Relaxed structures from a DFT study of the etch step (*Ge)(*Si)SiCl2 + HCl(g) → (*Ge)SiCl3 + *SiH (HCl breaking the Si-Si back bond; once the site has reacted with 1 Cl2) on Si0.5Ge0.5(100)-(2×1), with one Cl on each dimer atom

They can include metastable forms and reference structures, such as a clean host or a free molecule. Learned potentials proposed many of the starting structures, and made any amorphous part.

A slab (Cl11Ge28H17Si28), relaxed in r2SCAN+rVV10 with the first 32 atoms held:
84
Lattice="11.0667 0 0 0 11.0667 0 0 0 27.5" pbc="T T F"
H 3.596 0.844 6.008
H 9.13 0.837 6.005
H 4.705 1.918 6.013
H 10.255 1.961 6.027
H 0.814 3.578 6.035
H 6.37 3.603 6.013
H 1.926 4.693 6.019
H 7.489 4.716 6.039
H 9.122 6.337 6.039
H 3.593 6.367 6
H 4.722 7.495 6.027
H 10.248 7.492 6.04
H 0.82 9.111 6.042
H 6.348 9.117 6.04
H 1.931 10.231 6.012
H 7.464 10.232 6.009
Ge 2.767 0 6.954
Ge 8.3 0 6.954
Si 0 2.767 6.954
Ge 5.533 2.767 6.954
Ge 2.767 5.533 6.954
Si 8.3 5.533 6.954
Si 0 8.3 6.954
Si 5.533 8.3 6.954
Si 1.383 1.383 8.337
Ge 6.917 1.383 8.337
Si 4.15 4.15 8.337
Ge 9.683 4.15 8.337
Si 1.383 6.917 8.337
Si 6.917 6.917 8.337
Ge 4.15 9.683 8.337
Ge 9.683 9.683 8.337
Si 2.74 2.798 9.662
Si 0.028 5.529 9.689
Ge 5.538 5.541 9.721
Ge 2.742 8.292 9.734
Si 8.268 8.274 9.706
Si 5.551 11.053 9.701
Ge 11.065 0.045 9.759
Ge 8.335 2.735 9.773
Ge 4.139 1.386 10.998
Si 6.954 4.164 11.05
Si 1.362 4.142 11.059
Ge 9.653 6.859 11.063
Si 1.385 9.701 11.07
Ge 6.91 9.678 11.138
Si 9.699 1.392 11.219
Ge 4.162 6.946 11.201
Ge 5.546 2.831 12.374
Ge 11.003 8.37 12.406
Si 2.795 11.043 12.364
Si 0.067 2.775 12.497
Si 8.294 5.421 12.469
Ge 2.669 5.531 12.525
Ge 8.303 0.003 12.637
Si 5.548 8.334 12.615
Si 1.447 1.317 13.741
Ge 4.13 4.129 13.836
Si 6.99 6.857 13.805
Ge 1.259 6.978 13.901
Si 4.083 9.75 13.881
Ge 6.73 1.421 13.955
Ge 9.729 4.077 13.971
Si 9.738 9.679 13.993
Si 0.526 10.677 15.048
Ge 3.216 2.246 15.077
Si 5.54 5.552 15.092
Ge 8.82 7.735 15.108
Ge 2.182 8.902 15.102
Si 4.906 0.467 15.168
Si 10.574 6 15.179
Ge 8.444 2.412 15.441
Cl 8.556 0.221 16.103
Cl 4.446 6.826 16.247
Cl 6.517 4.401 16.488
Cl 0.495 0.319 16.971
Cl 2.741 2.971 17.056
Cl 0.107 5.722 17.108
Cl 5.261 11.064 17.123
Cl 8.199 8.075 17.167
Cl 2.337 8.686 17.257
Cl 9.054 3.023 17.436
H 5.995 8.158 18.479
Cl 5.36 8.305 19.585

A slab (Cl11Ge28H17Si28), relaxed in r2SCAN+rVV10 with the first 32 atoms held:
84
Lattice="11.0667 0 0 0 11.0667 0 0 0 27.5" pbc="T T F"
H 3.596 0.844 6.008
H 9.13 0.837 6.005
H 4.705 1.918 6.013
H 10.255 1.961 6.027
H 0.814 3.578 6.035
H 6.37 3.603 6.013
H 1.926 4.693 6.019
H 7.489 4.716 6.039
H 9.122 6.337 6.039
H 3.593 6.367 6
H 4.722 7.495 6.027
H 10.248 7.492 6.04
H 0.82 9.111 6.042
H 6.348 9.117 6.04
H 1.931 10.231 6.012
H 7.464 10.232 6.009
Ge 2.767 0 6.954
Ge 8.3 0 6.954
Si 0 2.767 6.954
Ge 5.533 2.767 6.954
Ge 2.767 5.533 6.954
Si 8.3 5.533 6.954
Si 0 8.3 6.954
Si 5.533 8.3 6.954
Si 1.383 1.383 8.337
Ge 6.917 1.383 8.337
Si 4.15 4.15 8.337
Ge 9.683 4.15 8.337
Si 1.383 6.917 8.337
Si 6.917 6.917 8.337
Ge 4.15 9.683 8.337
Ge 9.683 9.683 8.337
Si 2.739 2.798 9.663
Si 0.028 5.529 9.69
Ge 5.537 5.542 9.721
Ge 2.742 8.292 9.734
Si 8.268 8.273 9.706
Si 5.551 11.053 9.7
Ge 11.065 0.045 9.76
Ge 8.335 2.734 9.772
Ge 4.139 1.384 10.996
Si 6.954 4.163 11.047
Si 1.362 4.143 11.06
Ge 9.653 6.859 11.064
Si 1.384 9.7 11.072
Ge 6.91 9.68 11.137
Si 9.7 1.393 11.219
Ge 4.161 6.947 11.201
Ge 5.548 2.828 12.37
Ge 11.003 8.37 12.408
Si 2.796 11.041 12.365
Si 0.067 2.776 12.498
Si 8.291 5.42 12.468
Ge 2.67 5.531 12.528
Ge 8.305 0.002 12.638
Si 5.549 8.336 12.611
Si 1.447 1.318 13.74
Ge 4.136 4.127 13.832
Si 6.989 6.862 13.799
Ge 1.257 6.976 13.906
Si 4.086 9.75 13.882
Ge 6.732 1.42 13.953
Ge 9.73 4.08 13.972
Si 9.737 9.677 13.996
Si 0.527 10.677 15.047
Ge 3.218 2.247 15.073
Si 5.539 5.558 15.085
Ge 8.81 7.739 15.115
Ge 2.184 8.902 15.101
Si 4.906 0.468 15.167
Si 10.566 6.006 15.183
Ge 8.442 2.413 15.441
Cl 8.558 0.222 16.102
Cl 4.425 6.81 16.237
Cl 6.536 4.416 16.476
Cl 0.497 0.323 16.97
Cl 5.268 0.003 17.122
Cl 2.743 2.976 17.054
Cl 0.097 5.724 17.115
Cl 8.125 8.077 17.143
Cl 2.333 8.686 17.264
Cl 9.048 3.016 17.443
Cl 5.145 8.292 19.549
H 6.057 7.888 20.351

A slab (Cl11Ge28H17Si28), relaxed in r2SCAN+rVV10 with the first 32 atoms held:
84
Lattice="11.0667 0 0 0 11.0667 0 0 0 27.5" pbc="T T F"
H 3.596 0.844 6.008
H 9.13 0.837 6.005
H 4.705 1.918 6.013
H 10.255 1.961 6.027
H 0.814 3.578 6.035
H 6.37 3.603 6.013
H 1.926 4.693 6.019
H 7.489 4.716 6.039
H 9.122 6.337 6.039
H 3.593 6.367 6
H 4.722 7.495 6.027
H 10.248 7.492 6.04
H 0.82 9.111 6.042
H 6.348 9.117 6.04
H 1.931 10.231 6.012
H 7.464 10.232 6.009
Ge 2.767 0 6.954
Ge 8.3 0 6.954
Si 0 2.767 6.954
Ge 5.533 2.767 6.954
Ge 2.767 5.533 6.954
Si 8.3 5.533 6.954
Si 0 8.3 6.954
Si 5.533 8.3 6.954
Si 1.383 1.383 8.337
Ge 6.917 1.383 8.337
Si 4.15 4.15 8.337
Ge 9.683 4.15 8.337
Si 1.383 6.917 8.337
Si 6.917 6.917 8.337
Ge 4.15 9.683 8.337
Ge 9.683 9.683 8.337
Si 2.739 2.798 9.662
Si 0.028 5.529 9.69
Ge 5.537 5.542 9.721
Ge 2.742 8.292 9.734
Si 8.268 8.273 9.707
Si 5.551 11.053 9.7
Ge 11.065 0.046 9.76
Ge 8.335 2.735 9.772
Ge 4.138 1.383 10.996
Si 6.954 4.163 11.047
Si 1.363 4.144 11.06
Ge 9.653 6.858 11.065
Si 1.384 9.7 11.071
Ge 6.91 9.681 11.138
Si 9.7 1.394 11.22
Ge 4.161 6.947 11.2
Ge 5.547 2.827 12.368
Ge 11.002 8.372 12.408
Si 2.795 11.042 12.365
Si 0.067 2.777 12.498
Si 8.291 5.419 12.469
Ge 2.671 5.531 12.528
Ge 8.304 0.004 12.639
Si 5.55 8.334 12.612
Si 1.447 1.319 13.741
Ge 4.136 4.126 13.831
Si 6.991 6.861 13.801
Ge 1.253 6.975 13.905
Si 4.089 9.754 13.881
Ge 6.733 1.426 13.955
Ge 9.73 4.08 13.973
Si 9.736 9.677 13.996
Si 0.523 10.681 15.049
Ge 3.216 2.249 15.074
Si 5.539 5.555 15.085
Ge 8.807 7.743 15.121
Ge 2.182 8.906 15.091
Si 4.907 0.474 15.166
Si 10.563 6.009 15.188
Ge 8.444 2.419 15.443
Cl 8.565 0.231 16.098
Cl 4.402 6.81 16.217
Cl 6.518 4.424 16.494
Cl 0.498 0.325 16.973
Cl 5.275 0.012 17.122
Cl 2.74 2.978 17.053
Cl 0.097 5.726 17.116
Cl 8.111 8.083 17.138
Cl 2.31 8.685 17.27
Cl 9.047 3.027 17.441
H 4.358 8.572 18.681
Cl 5.24 8.373 19.595

A slab (Cl11Ge28H17Si28), relaxed in r2SCAN+rVV10 with the first 32 atoms held:
84
Lattice="11.0667 0 0 0 11.0667 0 0 0 27.5" pbc="T T F"
H 3.596 0.844 6.008
H 9.13 0.837 6.005
H 4.705 1.918 6.013
H 10.255 1.961 6.027
H 0.814 3.578 6.035
H 6.37 3.603 6.013
H 1.926 4.693 6.019
H 7.489 4.716 6.039
H 9.122 6.337 6.039
H 3.593 6.367 6
H 4.722 7.495 6.027
H 10.248 7.492 6.04
H 0.82 9.111 6.042
H 6.348 9.117 6.04
H 1.931 10.231 6.012
H 7.464 10.232 6.009
Ge 2.767 0 6.954
Ge 8.3 0 6.954
Si 0 2.767 6.954
Ge 5.533 2.767 6.954
Ge 2.767 5.533 6.954
Si 8.3 5.533 6.954
Si 0 8.3 6.954
Si 5.533 8.3 6.954
Si 1.383 1.383 8.337
Ge 6.917 1.383 8.337
Si 4.15 4.15 8.337
Ge 9.683 4.15 8.337
Si 1.383 6.917 8.337
Si 6.917 6.917 8.337
Ge 4.15 9.683 8.337
Ge 9.683 9.683 8.337
Si 2.74 2.797 9.663
Si 0.028 5.528 9.689
Ge 5.537 5.542 9.721
Ge 2.742 8.292 9.734
Si 8.267 8.273 9.706
Si 5.551 11.054 9.699
Ge 11.065 0.045 9.76
Ge 8.335 2.735 9.773
Ge 4.14 1.385 10.998
Si 6.953 4.164 11.049
Si 1.363 4.143 11.06
Ge 9.653 6.858 11.063
Si 1.384 9.7 11.071
Ge 6.91 9.681 11.135
Si 9.699 1.392 11.219
Ge 4.161 6.946 11.201
Ge 5.547 2.829 12.373
Ge 11.003 8.368 12.407
Si 2.796 11.041 12.365
Si 0.067 2.775 12.498
Si 8.292 5.421 12.469
Ge 2.67 5.53 12.528
Ge 8.303 0.002 12.636
Si 5.548 8.339 12.609
Si 1.447 1.316 13.74
Ge 4.133 4.128 13.837
Si 6.986 6.863 13.796
Ge 1.257 6.975 13.905
Si 4.085 9.75 13.882
Ge 6.733 1.42 13.954
Ge 9.729 4.078 13.972
Si 9.738 9.679 13.993
Si 0.529 10.674 15.048
Ge 3.216 2.245 15.077
Si 5.54 5.561 15.084
Ge 8.816 7.735 15.103
Ge 2.184 8.898 15.103
Si 4.907 0.467 15.168
Si 10.57 6 15.183
Ge 8.444 2.412 15.443
Cl 8.559 0.216 16.093
Cl 4.453 6.819 16.257
Cl 6.558 4.416 16.457
Cl 0.499 0.317 16.971
Cl 5.268 0.003 17.124
Cl 2.733 2.976 17.051
Cl 0.083 5.723 17.119
Cl 8.176 8.111 17.153
Cl 2.328 8.675 17.261
Cl 9.045 3.004 17.446
H 6.892 6.654 18.711
Cl 6.15 6.214 19.662

A slab (Cl11Ge28H17Si28), relaxed in r2SCAN+rVV10 with the first 32 atoms held:
84
Lattice="11.0667 0 0 0 11.0667 0 0 0 27.5" pbc="T T F"
H 3.596 0.844 6.008
H 9.13 0.837 6.005
H 4.705 1.918 6.013
H 10.255 1.961 6.027
H 0.814 3.578 6.035
H 6.37 3.603 6.013
H 1.926 4.693 6.019
H 7.489 4.716 6.039
H 9.122 6.337 6.039
H 3.593 6.367 6
H 4.722 7.495 6.027
H 10.248 7.492 6.04
H 0.82 9.111 6.042
H 6.348 9.117 6.04
H 1.931 10.231 6.012
H 7.464 10.232 6.009
Ge 2.767 0 6.954
Ge 8.3 0 6.954
Si 0 2.767 6.954
Ge 5.533 2.767 6.954
Ge 2.767 5.533 6.954
Si 8.3 5.533 6.954
Si 0 8.3 6.954
Si 5.533 8.3 6.954
Si 1.383 1.383 8.337
Ge 6.917 1.383 8.337
Si 4.15 4.15 8.337
Ge 9.683 4.15 8.337
Si 1.383 6.917 8.337
Si 6.917 6.917 8.337
Ge 4.15 9.683 8.337
Ge 9.683 9.683 8.337
Si 2.75 2.791 9.648
Si 0.016 5.531 9.682
Ge 5.547 5.538 9.721
Ge 2.755 8.283 9.731
Si 8.258 8.295 9.708
Si 5.552 11.039 9.727
Ge 11.065 0.045 9.753
Ge 8.324 2.74 9.777
Ge 4.131 1.387 11.008
Si 1.365 4.132 11.016
Ge 9.645 6.885 11.044
Si 1.4 9.704 11.047
Si 6.949 4.169 11.071
Si 9.693 1.389 11.209
Ge 4.186 6.946 11.204
Ge 6.902 9.655 11.205
Si 0.112 2.734 12.446
Ge 5.503 2.855 12.391
Ge 11.02 8.382 12.372
Si 2.802 11.016 12.368
Ge 2.644 5.545 12.465
Si 8.314 5.453 12.457
Ge 8.292 0.048 12.672
Si 5.58 8.248 12.707
Si 1.407 1.243 13.748
Ge 4.013 4.134 13.831
Ge 9.894 4.192 13.828
Ge 1.32 7.035 13.862
Si 9.712 9.638 13.942
Si 4.154 9.782 13.887
Ge 6.781 1.552 13.985
Si 6.98 6.689 13.961
Ge 3.145 2.201 15.059
Ge 8.847 7.715 15.119
Ge 2.252 8.93 15.088
Si 0.471 10.597 15.061
Si 4.961 0.533 15.169
Si 10.679 6.053 15.154
Ge 8.361 2.98 15.286
Si 5.436 5.357 15.266
Cl 4.671 6.896 16.354
Cl 5.521 3.824 16.684
Cl 8.34 4.761 16.658
Cl 8.76 1.501 16.784
Cl 2.377 2.706 17.014
Cl 0.397 5.693 17.006
Cl 5.359 0.019 17.108
Cl 0.291 11.007 17.05
Cl 8.364 8.329 17.156
Cl 2.455 8.679 17.234
H 7.108 6.864 18.674
Cl 6.442 6.251 19.587

A slab (Cl11Ge28H17Si28), relaxed in r2SCAN+rVV10 with the first 32 atoms held:
84
Lattice="11.0667 0 0 0 11.0667 0 0 0 27.5" pbc="T T F"
H 3.596 0.844 6.008
H 9.13 0.837 6.005
H 4.705 1.918 6.013
H 10.255 1.961 6.027
H 0.814 3.578 6.035
H 6.37 3.603 6.013
H 1.926 4.693 6.019
H 7.489 4.716 6.039
H 9.122 6.337 6.039
H 3.593 6.367 6
H 4.722 7.495 6.027
H 10.248 7.492 6.04
H 0.82 9.111 6.042
H 6.348 9.117 6.04
H 1.931 10.231 6.012
H 7.464 10.232 6.009
Ge 2.767 0 6.954
Ge 8.3 0 6.954
Si 0 2.767 6.954
Ge 5.533 2.767 6.954
Ge 2.767 5.533 6.954
Si 8.3 5.533 6.954
Si 0 8.3 6.954
Si 5.533 8.3 6.954
Si 1.383 1.383 8.337
Ge 6.917 1.383 8.337
Si 4.15 4.15 8.337
Ge 9.683 4.15 8.337
Si 1.383 6.917 8.337
Si 6.917 6.917 8.337
Ge 4.15 9.683 8.337
Ge 9.683 9.683 8.337
Si 2.75 2.791 9.648
Si 0.017 5.531 9.682
Ge 5.547 5.538 9.721
Ge 2.756 8.282 9.732
Si 8.258 8.296 9.708
Si 5.552 11.04 9.728
Ge 11.065 0.045 9.753
Ge 8.324 2.74 9.778
Ge 4.131 1.387 11.01
Si 1.365 4.131 11.017
Ge 9.645 6.885 11.043
Si 1.4 9.705 11.047
Si 6.948 4.168 11.072
Si 9.693 1.389 11.209
Ge 4.186 6.945 11.205
Ge 6.902 9.655 11.205
Si 0.111 2.733 12.448
Ge 5.502 2.856 12.395
Ge 11.019 8.383 12.371
Si 2.801 11.016 12.37
Ge 2.644 5.544 12.465
Si 8.313 5.454 12.457
Ge 8.291 0.048 12.673
Si 5.58 8.247 12.708
Si 1.407 1.243 13.751
Ge 4.011 4.135 13.836
Ge 9.892 4.193 13.826
Ge 1.318 7.035 13.859
Si 9.711 9.637 13.943
Si 4.153 9.781 13.887
Ge 6.781 1.552 13.986
Si 6.979 6.688 13.961
Ge 3.145 2.199 15.063
Ge 8.846 7.714 15.12
Ge 2.25 8.927 15.086
Si 0.471 10.595 15.062
Si 4.961 0.531 15.17
Si 10.679 6.051 15.153
Ge 8.362 2.982 15.285
Si 5.439 5.356 15.27
Cl 4.686 6.897 16.365
Cl 5.523 3.82 16.686
Cl 8.337 4.764 16.656
Cl 8.772 1.506 16.782
Cl 2.38 2.698 17.021
Cl 0.402 5.68 17
Cl 5.362 0.016 17.107
Cl 0.291 11.002 17.052
Cl 8.363 8.328 17.157
Cl 2.448 8.667 17.232
H 7.139 6.853 18.681
Cl 6.501 6.221 19.602

A slab (Cl11Ge28H17Si28), relaxed in r2SCAN+rVV10 with the first 32 atoms held:
84
Lattice="11.0667 0 0 0 11.0667 0 0 0 27.5" pbc="T T F"
H 3.596 0.844 6.008
H 9.13 0.837 6.006
H 4.704 1.918 6.013
H 10.255 1.961 6.027
H 0.814 3.578 6.035
H 6.37 3.603 6.013
H 1.926 4.693 6.019
H 7.489 4.716 6.039
H 9.122 6.337 6.039
H 3.593 6.368 6
H 4.722 7.494 6.027
H 10.248 7.492 6.04
H 0.82 9.111 6.042
H 6.348 9.117 6.04
H 1.931 10.231 6.012
H 7.464 10.232 6.009
Ge 2.767 0 6.954
Ge 8.3 0 6.954
Si 0 2.767 6.954
Ge 5.533 2.767 6.954
Ge 2.767 5.533 6.954
Si 8.3 5.533 6.954
Si 0 8.3 6.954
Si 5.533 8.3 6.954
Si 1.383 1.383 8.337
Ge 6.917 1.383 8.337
Si 4.15 4.15 8.337
Ge 9.683 4.15 8.337
Si 1.383 6.917 8.337
Si 6.917 6.917 8.337
Ge 4.15 9.683 8.337
Ge 9.683 9.683 8.337
Si 5.523 0.032 9.719
Si 2.755 2.8 9.67
Si 0.068 5.502 9.692
Ge 5.52 5.533 9.724
Ge 2.752 8.258 9.732
Si 8.268 8.299 9.668
Ge 0.004 0.033 9.756
Ge 8.311 2.744 9.784
Ge 9.686 6.894 10.961
Si 1.404 9.677 11.049
Ge 4.127 1.444 11.086
Si 1.424 4.126 11.107
Si 6.911 4.165 11.079
Ge 6.902 9.699 11.082
Si 9.713 1.406 11.196
Ge 4.131 6.892 11.234
Si 8.294 5.54 12.319
Ge 0.002 8.288 12.37
Si 2.752 11.031 12.374
Si 0.1 2.743 12.493
Ge 5.543 2.877 12.55
Si 5.535 8.356 12.516
Ge 8.325 11.053 12.567
Ge 2.719 5.453 12.697
Ge 9.764 4.248 13.72
Si 6.932 6.89 13.672
Si 1.346 1.192 13.814
Si 9.718 9.584 13.837
Si 4.113 9.737 13.812
Ge 6.817 1.352 13.945
Ge 1.255 6.932 13.999
Ge 4.114 4.063 14.213
H 5.988 5.93 14.283
Ge 8.694 7.78 15.018
Ge 3.138 1.988 15.143
Ge 8.32 2.891 15.08
Ge 2.26 8.872 15.067
Si 0.415 10.475 15.074
Si 4.993 0.38 15.151
Si 10.416 6.059 15.16
Cl 7.41 4.562 16.136
Si 4.418 5.015 16.434
Cl 9.435 1.959 16.649
Cl 2.43 5.342 16.767
Cl 5.318 6.806 16.78
Cl 8.183 8.398 17.024
Cl 2.283 1.945 17.138
Cl 11.044 10.465 17.073
Cl 5.546 10.958 17.057
Cl 10.496 5.605 17.154
Cl 2.726 8.723 17.171
Cl 4.964 3.688 17.881
